Relaxed structures: Fd-3m Lu2Sn2O7(110) on R3m GeTe(11-20)

1 cell of Lu2Sn2O7(110) on 3 of GeTe(11-20), with [1-10] along [1-100]; the film is strained by +5.0% and −0.1% in the plane and −1.4% along its normal. The learned potential PET-MAD placed the film on the substrate, for up to three pairs of terminations. DFT then relaxed up to 6 Å on each side of the interface, with the rest of the substrate held and the rest of the film rigid, and the same atoms of each slab alone.

The interface (33 Ge, 20 Lu, 70 O, 20 Sn and 33 Te atoms), relaxed in r2SCAN+rVV10:
176
Lattice="-4.0385 6.0019 0 -8.92 -6.0019 0 0 0 56" pbc="T T F"
Te -9.135 -3.241 7.308
Te -8.854 2.761 7.308
Te -4.534 2.761 7.308
Ge -8.939 0.068 7.578
Ge -4.619 0.068 7.578
Ge -0.3 0.068 7.578
Ge -6.84 -3.065 9.188
Ge -6.559 2.937 9.188
Ge -2.24 2.937 9.188
Te -11.156 -0.219 9.382
Te -6.836 -0.219 9.382
Te -2.517 -0.219 9.382
Te -9.098 -3.207 11.575
Te -4.778 -3.207 11.575
Te -4.497 2.795 11.575
Ge -8.726 0.078 11.654
Ge -4.406 0.078 11.654
Ge -0.087 0.078 11.654
Ge -6.639 -3.014 13.638
Te -11.106 -0.207 13.638
Te -6.787 -0.207 13.638
Te -2.467 -0.207 13.638
Ge -6.358 2.988 13.638
Ge -2.038 2.988 13.638
Te -9.087 -3.208 15.727
Te -4.768 -3.208 15.727
Ge -8.658 -0.013 15.727
Ge -4.338 -0.013 15.727
Ge -0.019 -0.013 15.727
Te -4.487 2.794 15.727
Ge -6.639 -3.014 17.815
Te -11.106 -0.207 17.815
Te -6.787 -0.207 17.815
Te -2.467 -0.207 17.815
Ge -6.358 2.988 17.815
Ge -2.038 2.988 17.815
Te -9.087 -3.208 19.903
Te -4.768 -3.208 19.903
Ge -8.658 -0.013 19.903
Ge -4.338 -0.013 19.903
Ge -0.019 -0.013 19.903
Te -4.487 2.794 19.903
Ge -6.639 -3.014 21.992
Te -11.106 -0.207 21.992
Te -6.787 -0.207 21.992
Te -2.467 -0.207 21.992
Ge -6.358 2.988 21.992
Ge -2.038 2.988 21.992
Ge -8.922 -5.929 24.026
Te -4.808 -3.19 24.041
Ge -4.415 0.114 23.979
Te -4.525 2.829 24.042
Te -9.046 -3.187 24.05
Ge -8.78 0.104 24.08
Te -11.019 -0.102 26.162
Te -6.869 -0.113 26.2
Te -2.514 -0.104 26.188
Ge -6.774 3.072 26.241
Ge -10.895 -2.917 26.281
Ge -6.978 -3.017 26.501
Te -4.672 2.972 27.915
Ge -8.919 0.208 28.013
Ge -4.444 0.327 27.971
Te -4.866 -3.084 28.252
Te -9.135 -3.056 28.397
Ge -0.414 0.159 28.66
O -1.173 -0.005 30.3
Sn -3.357 0.44 30.515
O -3.366 2.534 30.618
Lu -5.571 3.025 30.845
O -3.416 -1.612 30.956
O -5.353 0.825 30.977
O -7.429 1.962 31.74
O -6.419 -1.762 32.072
Sn -4.644 -2.602 32.283
O -11.228 -0.512 32.268
Sn -6.699 0.19 32.326
O -2.685 0.701 32.395
Lu -2.434 3.256 32.426
Lu -0.374 0.247 32.502
O -4.713 3.946 32.519
O -9.375 -3.611 32.558
O -8.193 -0.463 33.501
O -5.705 -3.727 33.681
O -3.697 -1.876 33.932
Sn -10.1 0.231 33.868
O -5.622 0.841 33.912
Lu -8.164 -2.756 34.026
Sn -3.557 0.261 34.125
O -7.946 -5.15 34.395
O -10.251 -1.735 34.44
O -3.325 2.309 34.421
Lu -5.446 3.409 34.396
O -1.574 -0.262 34.499
Lu -4.817 -2.946 35.815
O -9.216 0.806 35.787
O -9.373 -3.657 35.94
O -6.833 -1.982 35.885
O -4.353 -0.199 35.899
Sn -0.244 0.317 35.942
Sn -2.267 3.281 35.93
Lu -6.623 0.25 36.02
O -6.657 2.484 36.004
O -4.099 4.245 35.963
O -10.212 -1.752 37.447
O -1.501 -0.237 37.45
O -3.237 2.313 37.449
O -7.907 -5.205 37.45
Lu -7.943 -2.718 37.694
Sn -9.963 0.28 37.694
Sn -3.484 0.281 37.693
Lu -5.501 3.284 37.692
O -5.681 -3.689 37.938
O -3.732 -1.749 37.94
O -7.982 -0.236 37.939
O -5.467 0.798 37.937
O -9.065 -3.472 39.478
Sn -4.705 -2.722 39.478
O -6.537 -1.768 39.479
O -10.785 -0.252 39.478
Sn -6.723 0.28 39.479
Lu -0.241 0.281 39.478
O -2.661 0.811 39.479
O -6.913 2.325 39.48
Lu -2.264 3.282 39.477
O -4.384 4.034 39.479
O -5.678 -3.689 41.019
O -3.733 -1.752 41.018
O -7.98 -0.237 41.02
O -5.467 0.797 41.02
Lu -7.942 -2.718 41.262
Sn -9.963 0.281 41.263
Sn -3.484 0.28 41.264
Lu -5.503 3.284 41.265
O -7.908 -5.204 41.507
O -10.211 -1.749 41.51
O -1.502 -0.236 41.51
O -3.24 2.313 41.508
O -9.361 -3.675 43.022
Sn -0.231 0.31 43.036
O -6.655 2.504 42.985
Sn -2.231 3.281 43.032
O -4.057 4.253 42.991
Lu -4.758 -2.778 43.061
O -6.84 -1.979 43.108
O -4.346 -0.305 43.055
Lu -6.795 0.253 43.058
O -9.188 0.802 43.165
O -1.555 -0.302 44.475
O -3.294 2.282 44.471
O -7.904 -5.18 44.566
O -10.213 -1.759 44.566
Lu -5.388 3.356 44.577
Sn -3.532 0.245 44.796
Lu -8.02 -2.775 45.032
O -3.705 -1.854 45.102
Sn -10.053 0.217 45.102
O -5.543 0.88 45.099
O -5.757 -3.743 45.371
O -8.067 -0.312 45.372
O -9.276 -3.621 46.513
O -2.683 0.819 46.496
O -4.603 3.884 46.461
Lu -0.316 0.219 46.583
Lu -2.345 3.236 46.581
Sn -4.682 -2.61 46.716
O -11.126 -0.503 46.744
Sn -6.611 0.258 46.713
O -6.472 -1.731 46.846
O -7.327 2.054 47.231
O -3.664 -1.617 48.174
O -5.308 0.826 48.17
Lu -5.491 3.285 48.214
Sn -3.276 0.418 48.338
O -1.39 -0.393 48.549
O -3.316 2.47 48.549

The strained slab of Fd-3m Lu2Sn2O7(110) alone (20 Lu, 70 O and 20 Sn atoms), relaxed in r2SCAN+rVV10:
110
Lattice="-4.0385 6.0019 0 -8.92 -6.0019 0 0 0 32" pbc="T T F"
O -1.293 -0.402 7.013
O -3.248 2.501 7.013
Sn -3.189 0.431 7.172
Lu -5.425 3.286 7.325
O -3.555 -1.604 7.369
O -5.213 0.855 7.367
O -7.198 2.092 8.307
O -6.361 -1.71 8.678
Sn -4.585 -2.601 8.814
O -11.125 -0.546 8.798
Sn -6.527 0.273 8.81
O -9.237 -3.636 9.037
Lu -0.269 0.205 8.952
O -2.614 0.819 9.015
Lu -2.3 3.224 8.951
O -4.546 3.878 9.063
O -5.697 -3.744 10.111
O -8.024 -0.34 10.069
O -3.619 -1.864 10.435
Sn -9.988 0.218 10.391
O -5.481 0.888 10.432
Lu -7.966 -2.772 10.467
Sn -3.455 0.251 10.711
O -7.825 -5.153 10.932
O -10.114 -1.759 10.935
Lu -5.319 3.358 10.927
O -1.472 -0.303 11.009
O -3.224 2.296 11.011
O -9.076 0.826 12.317
Sn -9.071 -5.687 12.45
Lu -4.678 -2.794 12.442
O -6.753 -1.968 12.399
O -4.282 -0.298 12.439
O -9.28 -3.668 12.482
Sn -11.073 -2.715 12.452
Lu -6.688 0.263 12.48
O -6.574 2.508 12.527
O -3.991 4.25 12.493
O -7.825 -5.2 13.971
O -10.13 -1.747 13.968
O -1.419 -0.232 13.971
O -3.155 2.318 13.97
Lu -7.861 -2.713 14.215
Sn -9.881 0.285 14.214
Sn -3.402 0.286 14.213
Lu -5.419 3.289 14.213
O -5.599 -3.684 14.459
O -3.65 -1.744 14.46
O -7.9 -0.231 14.46
O -5.385 0.803 14.458
Lu -9.079 -5.716 15.999
O -8.982 -3.467 15.999
Lu -11.101 -2.715 15.998
Sn -4.622 -2.717 15.999
O -6.454 -1.763 16
O -10.703 -0.247 15.999
Sn -6.641 0.285 16
O -2.579 0.816 16
O -6.831 2.33 16.001
O -4.302 4.039 16
O -5.596 -3.684 17.54
O -3.65 -1.747 17.538
O -7.898 -0.232 17.541
O -5.384 0.802 17.541
Lu -7.86 -2.713 17.783
Sn -9.881 0.286 17.784
Sn -3.402 0.285 17.785
Lu -5.42 3.289 17.785
O -7.825 -5.199 18.028
O -10.129 -1.744 18.031
O -1.42 -0.231 18.03
O -3.158 2.318 18.029
O -9.278 -3.67 19.542
O -6.573 2.509 19.506
O -3.975 4.258 19.511
Sn -9.069 -5.687 19.557
Lu -4.675 -2.773 19.582
Sn -11.069 -2.716 19.553
O -6.758 -1.974 19.629
O -4.264 -0.3 19.576
Lu -6.712 0.258 19.579
O -9.106 0.807 19.686
O -1.472 -0.297 20.996
O -3.212 2.287 20.992
O -7.821 -5.175 21.087
O -10.13 -1.754 21.087
Lu -5.306 3.361 21.098
Sn -3.45 0.25 21.317
Lu -7.937 -2.77 21.553
O -3.623 -1.849 21.623
Sn -9.971 0.222 21.623
O -5.461 0.885 21.62
O -5.675 -3.738 21.892
O -7.984 -0.307 21.893
O -9.194 -3.616 23.034
O -2.6 0.825 23.017
O -4.521 3.889 22.982
Lu -0.234 0.224 23.104
Lu -2.263 3.241 23.102
Sn -4.6 -2.605 23.237
Sn -6.529 0.263 23.234
O -11.043 -0.498 23.265
O -6.39 -1.726 23.367
O -7.244 2.059 23.752
O -3.581 -1.612 24.695
O -5.226 0.831 24.691
Lu -5.409 3.29 24.735
Sn -3.194 0.423 24.859
O -1.308 -0.388 25.07
O -3.234 2.476 25.07
